Relaxed structures: Fm-3m BaO(100) on C2/c Ta2O5(110)

5 cells of BaO(100) on 2 of Ta2O5(110), with [001] along [001]; the film is strained by +0.5% and −4.0% in the plane and +1.5% along its normal. The learned potential PET-MAD placed the film on the substrate, for up to three pairs of terminations. DFT then relaxed up to 6 Å on each side of the interface, with the rest of the substrate held and the rest of the film rigid, and the same atoms of each slab alone.

The interface (35 Ba, 115 O and 32 Ta atoms), relaxed in r2SCAN+rVV10:
182
Lattice="5.5109 0 0 2.3409 13.3096 0 0 0 50.4" pbc="T T F"
O 6.576 6.513 6.92
O 4.991 13.168 6.92
O 2.091 3.45 7.053
O 6.016 10.105 7.053
Ta 2.144 1.623 7.567
Ta 6.07 8.278 7.567
O 5.141 3.926 7.974
O 3.556 10.581 7.974
O 0.434 1.407 8.073
O 4.36 8.062 8.073
Ta 1.289 5.003 8.163
Ta 5.215 11.658 8.163
O 3.337 1.763 8.93
O 1.752 8.418 8.93
O 2.851 5.627 9.011
O 6.777 12.282 9.011
Ta 4.984 2.69 9.396
Ta 3.399 9.345 9.396
O 5.647 5.959 9.487
O 4.062 12.613 9.487
O 1.294 3.523 9.823
O 5.22 10.177 9.823
Ta 4.089 6.007 10.531
Ta 2.504 12.662 10.531
O 5.396 1.186 10.634
O 4.011 3.858 10.556
O 3.811 7.841 10.634
O 2.426 10.512 10.556
O 2.562 1.565 11.554
Ta 2.196 3.437 11.6
O 6.488 8.22 11.554
Ta 6.122 10.092 11.6
O 2.304 5.546 11.653
O 6.23 12.2 11.653
O 5.046 5.787 12.333
O 3.461 12.442 12.333
O 0.659 3.413 12.593
O 4.585 10.068 12.593
Ta 2.908 0.199 12.818
Ta 1.323 6.854 12.818
O 3.414 3.611 13.102
O 1.829 10.266 13.102
O 4.437 0.906 13.571
O 2.852 7.561 13.571
Ta 4.943 4.319 13.854
Ta 3.358 10.973 13.854
O 1.682 1.105 14.079
O 5.608 7.76 14.079
O 1.221 5.385 14.339
O 5.146 12.04 14.339
O 3.976 5.638 14.987
O 2.391 12.293 14.987
Ta 5.664 1.094 15.112
Ta 4.079 7.749 15.112
O 5.304 2.971 15.161
O 3.719 9.626 15.161
O 2.548 3.305 16.018
O 6.474 9.96 16.018
Ta 2.188 5.182 16.067
Ta 6.114 11.837 16.067
O 3.876 0.638 16.192
O 2.291 7.293 16.192
O 1.12 0.891 16.84
O 5.046 7.546 16.84
O 6.17 5.171 17.1
O 4.585 11.826 17.1
Ta 2.908 1.957 17.325
Ta 6.834 8.612 17.325
O 3.414 5.37 17.608
O 7.34 12.024 17.608
O 4.437 2.665 18.078
O 2.852 9.319 18.078
Ta 4.943 6.077 18.361
Ta 3.358 12.732 18.361
O 1.682 2.863 18.587
O 5.608 9.518 18.587
O 2.806 0.489 18.846
O 6.731 7.144 18.846
O 5.543 0.74 19.513
O 3.974 7.388 19.494
Ta 5.657 2.85 19.607
Ta 4.077 9.522 19.595
O 5.272 4.72 19.655
O 3.701 11.39 19.663
Ta 3.773 0.235 20.619
Ta 2.221 6.844 20.569
O 6.415 11.708 20.647
O 3.832 2.434 20.714
O 2.43 5.002 20.65
O 2.299 9.073 20.654
O 5.022 9.416 21.332
O 1.028 2.717 21.388
O 6.143 6.922 21.533
O 2.202 0.262 21.625
Ta 2.846 3.537 21.929
Ta 6.901 10.217 21.864
O 4.972 0.533 22.141
O 3.385 7.182 22.078
O 4.363 4.477 22.569
O 2.923 11.056 22.581
Ta 4.989 7.841 22.799
Ta 1.037 1.154 22.951
O 6.675 8.918 23.236
O 2.687 2.23 23.298
O 5.939 11.392 23.408
O 1.794 4.693 23.557
Ta 5.548 4.522 24.019
O 4.15 9.163 23.999
Ta 4.242 11.143 23.954
O 5.659 2.539 24.087
O 5.199 6.537 24.163
O 3.653 13.065 24.268
O 5.15 4.597 25.912
Ba 7.134 10.361 25.879
O 4.335 10.862 25.861
Ba 4.585 7.826 26.359
Ba 4.859 2.008 26.51
Ba 2.298 4.912 26.539
O 1.995 7.951 26.786
Ba 4.438 13.2 26.871
O 2.297 2.493 26.99
O 7.03 12.746 26.981
O 4.672 7.635 29.122
O 2.081 5.013 29.301
Ba 1.913 7.73 29.289
Ba 2.116 2.371 29.536
O 4.896 2.409 29.484
Ba 4.828 5.006 29.52
O 4.459 12.896 29.529
Ba 7.248 12.91 29.523
Ba 4.582 10.295 29.561
O 7.264 10.306 29.728
O 2.099 2.334 32.3
Ba 4.855 2.334 32.3
Ba 2.017 4.996 32.3
O 4.772 4.996 32.3
O 1.934 7.658 32.3
Ba 4.689 7.658 32.3
Ba 1.851 10.32 32.3
O 4.606 10.32 32.3
Ba 4.523 12.982 32.3
O 7.279 12.982 32.3
Ba 2.099 2.334 35.098
O 4.855 2.334 35.098
O 2.017 4.996 35.098
Ba 4.772 4.996 35.098
Ba 1.934 7.658 35.098
O 4.689 7.658 35.098
O 1.851 10.32 35.098
Ba 4.606 10.32 35.098
O 4.523 12.982 35.098
Ba 7.279 12.982 35.098
O 2.099 2.334 37.897
Ba 4.855 2.334 37.897
Ba 2.017 4.996 37.897
O 4.772 4.996 37.897
O 1.934 7.658 37.897
Ba 4.689 7.658 37.897
Ba 1.851 10.32 37.897
O 4.606 10.32 37.897
Ba 4.523 12.982 37.897
O 7.279 12.982 37.897
Ba 2.104 2.336 40.709
Ba 4.776 4.998 40.709
Ba 1.938 7.66 40.709
Ba 4.611 10.322 40.709
Ba 7.283 12.983 40.709
O 4.845 2.335 40.776
O 2.006 4.997 40.776
O 4.679 7.659 40.776
O 1.841 10.321 40.776
O 4.513 12.982 40.776
O 2.096 2.323 43.324
O 4.769 4.985 43.324
O 1.931 7.647 43.324
O 4.603 10.309 43.324
O 7.276 12.971 43.324
Ba 4.855 2.331 43.486
Ba 2.017 4.993 43.486
Ba 4.689 7.655 43.486
Ba 1.851 10.317 43.486
Ba 4.524 12.979 43.486

The strained slab of Fm-3m BaO(100) alone (35 Ba and 35 O atoms), relaxed in r2SCAN+rVV10:
70
Lattice="5.5109 0 0 2.3409 13.3096 0 0 0 30.24" pbc="T T F"
Ba 4.851 2.324 6.739
Ba 2.013 4.986 6.739
Ba 4.685 7.648 6.739
Ba 1.847 10.31 6.739
Ba 4.519 12.972 6.739
O 2.094 2.322 6.894
O 4.767 4.984 6.894
O 1.928 7.646 6.894
O 4.601 10.308 6.894
O 7.274 12.97 6.894
O 4.85 2.324 9.416
O 2.011 4.986 9.416
O 4.684 7.648 9.416
O 1.846 10.31 9.416
O 4.518 12.972 9.416
Ba 2.096 2.325 9.511
Ba 4.769 4.987 9.511
Ba 1.931 7.648 9.511
Ba 4.603 10.31 9.511
Ba 7.276 12.972 9.511
O 2.097 2.326 12.321
Ba 4.852 2.326 12.321
Ba 2.014 4.988 12.321
O 4.769 4.988 12.321
O 1.931 7.65 12.321
Ba 4.686 7.65 12.321
Ba 1.848 10.312 12.321
O 4.603 10.312 12.321
Ba 4.52 12.974 12.321
O 7.276 12.974 12.321
Ba 2.097 2.326 15.12
O 4.852 2.326 15.12
O 2.014 4.988 15.12
Ba 4.769 4.988 15.12
Ba 1.931 7.65 15.12
O 4.686 7.65 15.12
O 1.848 10.312 15.12
Ba 4.603 10.312 15.12
O 4.52 12.974 15.12
Ba 7.276 12.974 15.12
O 2.097 2.326 17.919
Ba 4.852 2.326 17.919
Ba 2.014 4.988 17.919
O 4.769 4.988 17.919
O 1.931 7.65 17.919
Ba 4.686 7.65 17.919
Ba 1.848 10.312 17.919
O 4.603 10.312 17.919
Ba 4.52 12.974 17.919
O 7.276 12.974 17.919
Ba 2.101 2.328 20.731
Ba 4.774 4.99 20.731
Ba 1.935 7.652 20.731
Ba 4.608 10.314 20.731
Ba 7.28 12.976 20.731
O 4.842 2.327 20.797
O 2.004 4.989 20.797
O 4.676 7.651 20.797
O 1.838 10.313 20.797
O 4.51 12.975 20.797
O 2.094 2.316 23.346
O 4.766 4.978 23.346
O 1.928 7.64 23.346
O 4.6 10.302 23.346
O 7.273 12.964 23.346
Ba 4.852 2.323 23.508
Ba 2.014 4.985 23.508
Ba 4.686 7.647 23.508
Ba 1.848 10.309 23.508
Ba 4.521 12.971 23.508
